Relaxed surfaces of VTe3 (Cmcm)

Miller indices refer to the conventional cell with roughly a = 3.6 Å, b = 13.5 Å, c = 8.5 Å. A slab's termination, or an adsorbate's site, needn't be the most stable one. Unless it was free, the lattice is the bulk crystal's, which may come from another functional.

A (010) slab with H added as an adsorbate (HTe48V16), relaxed in RPBE with the first 32 atoms held:
65
Lattice="7.0951 0 0 0 16.8338 0 0 0 25.7499" pbc="T T F"
Te 0 6.185 4.72
Te 3.548 6.185 4.72
Te 0 14.601 4.72
Te 3.548 14.601 4.72
Te 1.774 0.414 5.535
Te 5.321 0.414 5.535
Te 1.774 3.538 5.535
Te 5.321 3.538 5.535
Te 1.774 8.831 5.535
Te 5.321 8.831 5.535
Te 1.774 11.955 5.535
Te 5.321 11.955 5.535
V 1.774 6.185 6.765
V 5.321 6.185 6.765
V 1.774 14.602 6.765
V 5.321 14.602 6.765
V 0 1.976 7.094
V 3.548 1.976 7.094
V 0 10.393 7.094
V 3.548 10.393 7.094
Te 0 4.623 8.324
Te 3.548 4.623 8.324
Te 0 7.747 8.324
Te 3.548 7.747 8.324
Te 0 13.04 8.324
Te 3.548 13.04 8.324
Te 0 16.164 8.324
Te 3.548 16.164 8.324
Te 1.774 1.977 9.139
Te 5.321 1.977 9.139
Te 1.774 10.394 9.139
Te 5.321 10.394 9.139
Te 1.783 6.337 13.946
Te 5.312 6.337 13.946
Te 1.777 14.754 13.903
Te 5.318 14.754 13.903
Te 0 0.589 14.719
Te 3.548 0.557 14.717
Te 0 3.715 14.744
Te 3.548 3.679 14.724
Te 0 8.958 14.745
Te 3.548 8.994 14.725
Te 0 12.083 14.719
Te 3.548 12.116 14.717
V 0 14.754 15.943
V 0 6.336 16.03
V 3.548 6.335 15.96
V 3.548 14.753 15.952
V 1.78 2.116 16.277
V 5.315 2.116 16.277
V 1.78 10.557 16.278
V 5.315 10.557 16.278
Te 1.822 4.713 17.543
Te 5.273 4.713 17.543
Te 1.826 7.96 17.543
Te 5.269 7.96 17.543
Te 1.767 13.192 17.504
Te 5.328 13.192 17.504
Te 1.767 16.315 17.504
Te 5.328 16.315 17.504
H 0 6.348 17.698
Te 0 2.15 18.323
Te 3.548 2.115 18.328
Te 0 10.521 18.323
Te 3.548 10.558 18.33

A (010) slab with H added as an adsorbate (HTe48V16), relaxed in RPBE with the first 32 atoms held:
65
Lattice="7.0951 0 0 0 16.8338 0 0 0 25.7499" pbc="T T F"
Te 0 6.185 4.72
Te 3.548 6.185 4.72
Te 0 14.601 4.72
Te 3.548 14.601 4.72
Te 1.774 0.414 5.535
Te 5.321 0.414 5.535
Te 1.774 3.538 5.535
Te 5.321 3.538 5.535
Te 1.774 8.831 5.535
Te 5.321 8.831 5.535
Te 1.774 11.955 5.535
Te 5.321 11.955 5.535
V 1.774 6.185 6.765
V 5.321 6.185 6.765
V 1.774 14.602 6.765
V 5.321 14.602 6.765
V 0 1.976 7.094
V 3.548 1.976 7.094
V 0 10.393 7.094
V 3.548 10.393 7.094
Te 0 4.623 8.324
Te 3.548 4.623 8.324
Te 0 7.747 8.324
Te 3.548 7.747 8.324
Te 0 13.04 8.324
Te 3.548 13.04 8.324
Te 0 16.164 8.324
Te 3.548 16.164 8.324
Te 1.774 1.977 9.139
Te 5.321 1.977 9.139
Te 1.774 10.394 9.139
Te 5.321 10.394 9.139
Te 1.28 6.186 14.045
Te 4.827 6.192 14.045
Te 1.278 14.64 14.005
Te 4.826 14.593 13.984
Te 3.056 0.412 14.815
Te 6.595 0.412 14.815
Te 3.051 3.529 14.848
Te 6.599 3.53 14.849
Te 3.067 11.918 14.806
Te 6.584 11.918 14.808
Te 3.049 8.809 14.87
Te 6.603 8.809 14.871
V 3.083 14.602 16.034
V 6.567 14.602 16.034
V 3.053 6.153 16.094
V 6.6 6.153 16.094
V 1.277 1.952 16.391
V 4.825 1.96 16.396
V 4.825 10.37 16.425
V 1.279 10.351 16.461
Te 1.278 12.977 17.378
Te 1.279 4.58 17.638
Te 4.825 4.588 17.644
Te 4.825 13.014 17.638
Te 4.825 16.141 17.621
Te 1.277 16.174 17.61
Te 1.279 7.698 17.671
Te 4.825 7.697 17.656
Te 3.052 1.933 18.444
Te 6.596 1.935 18.443
Te 3.072 10.307 18.486
Te 6.578 10.307 18.485
H 1.282 13.255 19.067

A (010) slab with Cl added as an adsorbate (ClTe48V16), relaxed in RPBE with the first 32 atoms held:
65
Lattice="7.0951 0 0 0 16.8338 0 0 0 25.7499" pbc="T T F"
Te 0 6.185 4.72
Te 3.548 6.185 4.72
Te 0 14.601 4.72
Te 3.548 14.601 4.72
Te 1.774 0.414 5.535
Te 5.321 0.414 5.535
Te 1.774 3.538 5.535
Te 5.321 3.538 5.535
Te 1.774 8.831 5.535
Te 5.321 8.831 5.535
Te 1.774 11.955 5.535
Te 5.321 11.955 5.535
V 1.774 6.185 6.765
V 5.321 6.185 6.765
V 1.774 14.602 6.765
V 5.321 14.602 6.765
V 0 1.976 7.094
V 3.548 1.976 7.094
V 0 10.393 7.094
V 3.548 10.393 7.094
Te 0 4.623 8.324
Te 3.548 4.623 8.324
Te 0 7.747 8.324
Te 3.548 7.747 8.324
Te 0 13.04 8.324
Te 3.548 13.04 8.324
Te 0 16.164 8.324
Te 3.548 16.164 8.324
Te 1.774 1.977 9.139
Te 5.321 1.977 9.139
Te 1.774 10.394 9.139
Te 5.321 10.394 9.139
Te 1.857 6.501 14.005
Te 5.387 6.501 14.006
Te 1.862 14.859 13.992
Te 5.382 14.859 13.991
Te 0.074 0.704 14.768
Te 3.622 0.686 14.782
Te 0.074 3.834 14.77
Te 3.622 3.822 14.785
Te 0.074 9.113 14.915
Te 3.622 9.149 14.906
Te 0.073 12.226 14.942
Te 3.623 12.219 14.876
V 3.622 6.464 16.048
V 0.073 14.903 16.039
V 0.074 6.456 16.061
V 3.623 14.894 16.058
V 1.847 2.26 16.326
V 5.397 2.26 16.326
V 1.827 10.683 16.522
V 5.416 10.683 16.522
Te 1.848 4.876 17.586
Te 5.396 4.877 17.586
Te 1.85 7.997 17.63
Te 5.394 7.999 17.63
Te 1.86 13.362 17.562
Te 5.385 13.362 17.566
Te 1.844 16.476 17.591
Te 5.399 16.476 17.592
Te 0.074 2.262 18.373
Te 3.622 2.255 18.379
Te 0.074 10.444 18.634
Te 3.621 10.691 18.571
Cl 0.094 12.324 20.386

A (010) slab with Cl added as an adsorbate (ClTe48V16), relaxed in RPBE with the first 32 atoms held:
65
Lattice="7.0951 0 0 0 16.8338 0 0 0 25.7499" pbc="T T F"
Te 0 6.185 4.72
Te 3.548 6.185 4.72
Te 0 14.601 4.72
Te 3.548 14.601 4.72
Te 1.774 0.414 5.535
Te 5.321 0.414 5.535
Te 1.774 3.538 5.535
Te 5.321 3.538 5.535
Te 1.774 8.831 5.535
Te 5.321 8.831 5.535
Te 1.774 11.955 5.535
Te 5.321 11.955 5.535
V 1.774 6.185 6.765
V 5.321 6.185 6.765
V 1.774 14.602 6.765
V 5.321 14.602 6.765
V 0 1.976 7.094
V 3.548 1.976 7.094
V 0 10.393 7.094
V 3.548 10.393 7.094
Te 0 4.623 8.324
Te 3.548 4.623 8.324
Te 0 7.747 8.324
Te 3.548 7.747 8.324
Te 0 13.04 8.324
Te 3.548 13.04 8.324
Te 0 16.164 8.324
Te 3.548 16.164 8.324
Te 1.774 1.977 9.139
Te 5.321 1.977 9.139
Te 1.774 10.394 9.139
Te 5.321 10.394 9.139
Te 1.392 6.25 14.239
Te 4.941 6.348 14.243
Te 1.394 14.72 14.289
Te 4.941 14.682 14.287
Te 3.168 0.462 15.127
Te 6.713 0.465 15.126
Te 3.167 3.587 15.128
Te 6.713 3.589 15.131
Te 3.161 8.909 15.057
Te 6.722 8.908 15.057
Te 3.166 12.032 15.085
Te 6.716 12.031 15.086
V 3.143 6.27 16.287
V 6.736 6.27 16.291
V 3.167 14.643 16.339
V 6.714 14.644 16.336
V 1.393 10.458 16.644
V 4.941 10.456 16.61
V 1.392 2.016 16.685
V 4.938 1.994 16.746
Te 4.938 4.653 17.609
Te 1.393 4.659 17.904
Te 1.394 7.786 17.888
Te 4.942 7.864 17.851
Te 1.394 13.077 17.88
Te 4.941 13.057 17.881
Te 1.394 16.185 17.927
Te 4.941 16.166 17.927
Te 3.17 10.415 18.679
Te 6.712 10.412 18.679
Te 3.14 1.922 18.753
Te 6.741 1.927 18.753
Cl 4.924 5.002 20.129

A (010) slab with O added as an adsorbate (OTe48V16), relaxed in RPBE with the first 44 atoms held:
65
Lattice="7.0951 0 0 0 16.8338 0 0 0 25.7499" pbc="T T F"
Te 0 6.186 4.734
Te 3.548 6.186 4.734
Te 0 14.603 4.734
Te 3.548 14.603 4.734
Te 1.774 0.416 5.55
Te 5.321 0.416 5.55
Te 1.774 3.54 5.55
Te 5.321 3.54 5.55
Te 1.774 8.833 5.55
Te 5.321 8.833 5.55
Te 1.774 11.957 5.55
Te 5.321 11.957 5.55
V 1.774 6.186 6.779
V 5.321 6.186 6.779
V 1.774 14.603 6.779
V 5.321 14.603 6.779
V 0 1.978 7.111
V 3.548 1.978 7.111
V 0 10.395 7.111
V 3.548 10.395 7.111
Te 0 4.625 8.337
Te 3.548 4.625 8.337
Te 0 7.749 8.336
Te 3.548 7.749 8.336
Te 0 13.042 8.337
Te 3.548 13.042 8.337
Te 0 16.166 8.336
Te 3.548 16.166 8.336
Te 1.774 1.979 9.155
Te 5.321 1.979 9.155
Te 1.774 10.396 9.155
Te 5.321 10.396 9.155
Te 1.774 6.356 14.094
Te 5.321 6.356 14.094
Te 1.774 14.773 14.094
Te 5.321 14.773 14.094
Te 0 0.586 14.913
Te 3.548 0.586 14.913
Te 0 3.711 14.913
Te 3.548 3.711 14.913
Te 0 9.003 14.913
Te 3.548 9.003 14.913
Te 0 12.128 14.913
Te 3.548 12.128 14.913
V 3.548 6.369 16.126
V 0 14.649 16.093
V 0 6.367 16.152
V 3.548 14.758 16.177
V 1.758 2.148 16.461
V 5.337 2.148 16.461
V 1.776 10.555 16.471
V 5.319 10.555 16.471
Te 1.766 4.818 17.667
Te 5.329 4.818 17.667
Te 1.777 7.918 17.711
Te 5.318 7.918 17.711
Te 1.792 13.138 17.685
Te 5.304 13.138 17.685
O 0 15.515 17.731
Te 1.973 16.517 17.874
Te 5.122 16.517 17.874
Te 0 2.22 18.545
Te 3.548 2.163 18.538
Te 0 10.498 18.524
Te 3.548 10.567 18.527

A (010) slab with CO added as an adsorbate (COTe48V16), relaxed in RPBE with the first 44 atoms held:
66
Lattice="7.0951 0 0 0 16.8338 0 0 0 25.7499" pbc="T T F"
Te 0 6.186 4.734
Te 3.548 6.186 4.734
Te 0 14.603 4.734
Te 3.548 14.603 4.734
Te 1.774 0.416 5.55
Te 5.321 0.416 5.55
Te 1.774 3.54 5.55
Te 5.321 3.54 5.55
Te 1.774 8.833 5.55
Te 5.321 8.833 5.55
Te 1.774 11.957 5.55
Te 5.321 11.957 5.55
V 1.774 6.186 6.779
V 5.321 6.186 6.779
V 1.774 14.603 6.779
V 5.321 14.603 6.779
V 0 1.978 7.111
V 3.548 1.978 7.111
V 0 10.395 7.111
V 3.548 10.395 7.111
Te 0 4.625 8.337
Te 3.548 4.625 8.337
Te 0 7.749 8.336
Te 3.548 7.749 8.336
Te 0 13.042 8.337
Te 3.548 13.042 8.337
Te 0 16.166 8.336
Te 3.548 16.166 8.336
Te 1.774 1.979 9.155
Te 5.321 1.979 9.155
Te 1.774 10.396 9.155
Te 5.321 10.396 9.155
Te 1.774 6.356 14.094
Te 5.321 6.356 14.094
Te 1.774 14.773 14.094
Te 5.321 14.773 14.094
Te 0 0.586 14.913
Te 3.548 0.586 14.913
Te 0 3.711 14.913
Te 3.548 3.711 14.913
Te 0 9.003 14.913
Te 3.548 9.003 14.913
Te 0 12.128 14.913
Te 3.548 12.128 14.913
V 0 6.357 16.143
V 3.548 6.357 16.143
V 0 14.774 16.143
V 3.548 14.774 16.143
V 1.774 2.149 16.465
V 5.321 2.149 16.465
V 1.774 10.566 16.466
V 5.321 10.566 16.465
Te 1.774 4.798 17.703
Te 5.321 4.798 17.703
Te 1.774 7.916 17.703
Te 5.321 7.916 17.703
Te 1.774 13.214 17.703
Te 5.321 13.214 17.702
Te 1.774 16.333 17.703
Te 5.321 16.333 17.703
Te 0 2.149 18.51
Te 3.547 2.149 18.51
Te 0 10.565 18.511
Te 3.548 10.565 18.511
C 1.739 12.675 22.65
O 1.774 13.806 22.779
